Relaxed structures from a DFT study of a single Mo adatom on fcc Co(111)

They can include metastable forms and reference structures, such as a clean host or a free molecule. Learned potentials proposed many of the starting structures, and made any amorphous part.

A clean slab (Co64, net moment 117.1 μB), relaxed in r2SCAN+rVV10 with the first 32 atoms held:
64
Lattice="9.9088 0 0 4.9544 8.5813 0 0 0 21.6" pbc="T T F"
Co 1.239 0.715 2
Co 3.716 0.715 2
Co 6.193 0.715 2
Co 8.67 0.715 2
Co 2.477 2.86 2
Co 4.954 2.86 2
Co 7.432 2.86 2
Co 9.909 2.86 2
Co 3.716 5.006 2
Co 6.193 5.006 2
Co 8.67 5.006 2
Co 11.147 5.006 2
Co 4.954 7.151 2
Co 7.432 7.151 2
Co 9.909 7.151 2
Co 12.386 7.151 2
Co 2.477 1.43 4.023
Co 4.954 1.43 4.023
Co 7.432 1.43 4.023
Co 9.909 1.43 4.023
Co 3.716 3.576 4.023
Co 6.193 3.576 4.023
Co 8.67 3.576 4.023
Co 11.147 3.576 4.023
Co 4.954 5.721 4.023
Co 7.432 5.721 4.023
Co 9.909 5.721 4.023
Co 12.386 5.721 4.023
Co 6.193 7.866 4.023
Co 8.67 7.866 4.023
Co 11.147 7.866 4.023
Co 13.625 7.866 4.023
Co 0 0 6.068
Co 2.477 0 6.068
Co 4.954 0 6.068
Co 7.432 0 6.068
Co 1.239 2.145 6.068
Co 3.716 2.145 6.068
Co 6.193 2.145 6.068
Co 8.67 2.145 6.068
Co 2.477 4.291 6.068
Co 4.954 4.291 6.068
Co 7.432 4.291 6.068
Co 9.909 4.291 6.068
Co 3.716 6.436 6.068
Co 6.193 6.436 6.068
Co 8.67 6.436 6.068
Co 11.147 6.436 6.068
Co 1.239 0.715 8.013
Co 3.716 0.715 8.013
Co 6.193 0.715 8.013
Co 8.67 0.715 8.013
Co 2.477 2.86 8.013
Co 4.954 2.86 8.013
Co 7.432 2.86 8.013
Co 9.909 2.86 8.013
Co 3.716 5.006 8.013
Co 6.193 5.006 8.013
Co 8.67 5.006 8.013
Co 11.147 5.006 8.013
Co 4.954 7.151 8.013
Co 7.432 7.151 8.013
Co 9.909 7.151 8.013
Co 12.386 7.151 8.013

A clean slab (Co64, net moment 110.6 μB), relaxed in RPBE with the first 32 atoms held:
64
Lattice="10.0595 0 0 5.0298 8.7118 0 0 0 21.9285" pbc="T T F"
Co 1.257 0.726 2.03
Co 3.772 0.726 2.03
Co 6.287 0.726 2.03
Co 8.802 0.726 2.03
Co 2.515 2.904 2.03
Co 5.03 2.904 2.03
Co 7.545 2.904 2.03
Co 10.06 2.904 2.03
Co 3.772 5.082 2.03
Co 6.287 5.082 2.03
Co 8.802 5.082 2.03
Co 11.317 5.082 2.03
Co 5.03 7.26 2.03
Co 7.545 7.26 2.03
Co 10.06 7.26 2.03
Co 12.574 7.26 2.03
Co 2.515 1.452 4.084
Co 5.03 1.452 4.084
Co 7.545 1.452 4.084
Co 10.059 1.452 4.084
Co 3.772 3.63 4.084
Co 6.287 3.63 4.084
Co 8.802 3.63 4.084
Co 11.317 3.63 4.084
Co 5.03 5.808 4.084
Co 7.545 5.808 4.084
Co 10.059 5.808 4.084
Co 12.574 5.808 4.084
Co 6.287 7.986 4.084
Co 8.802 7.986 4.084
Co 11.317 7.986 4.084
Co 13.832 7.986 4.084
Co 0 0 6.176
Co 2.515 0 6.176
Co 5.03 0 6.176
Co 7.545 0 6.176
Co 1.257 2.178 6.176
Co 3.772 2.178 6.176
Co 6.287 2.178 6.176
Co 8.802 2.178 6.176
Co 2.515 4.356 6.176
Co 5.03 4.356 6.176
Co 7.545 4.356 6.176
Co 10.059 4.356 6.176
Co 3.772 6.534 6.176
Co 6.287 6.534 6.176
Co 8.802 6.534 6.176
Co 11.317 6.534 6.176
Co 1.257 0.726 8.151
Co 3.772 0.726 8.151
Co 6.287 0.726 8.151
Co 8.802 0.726 8.151
Co 2.515 2.904 8.151
Co 5.03 2.904 8.151
Co 7.545 2.904 8.151
Co 10.06 2.904 8.151
Co 3.772 5.082 8.151
Co 6.287 5.082 8.151
Co 8.802 5.082 8.151
Co 11.317 5.082 8.151
Co 5.03 7.26 8.151
Co 7.545 7.26 8.151
Co 10.06 7.26 8.151
Co 12.574 7.26 8.151
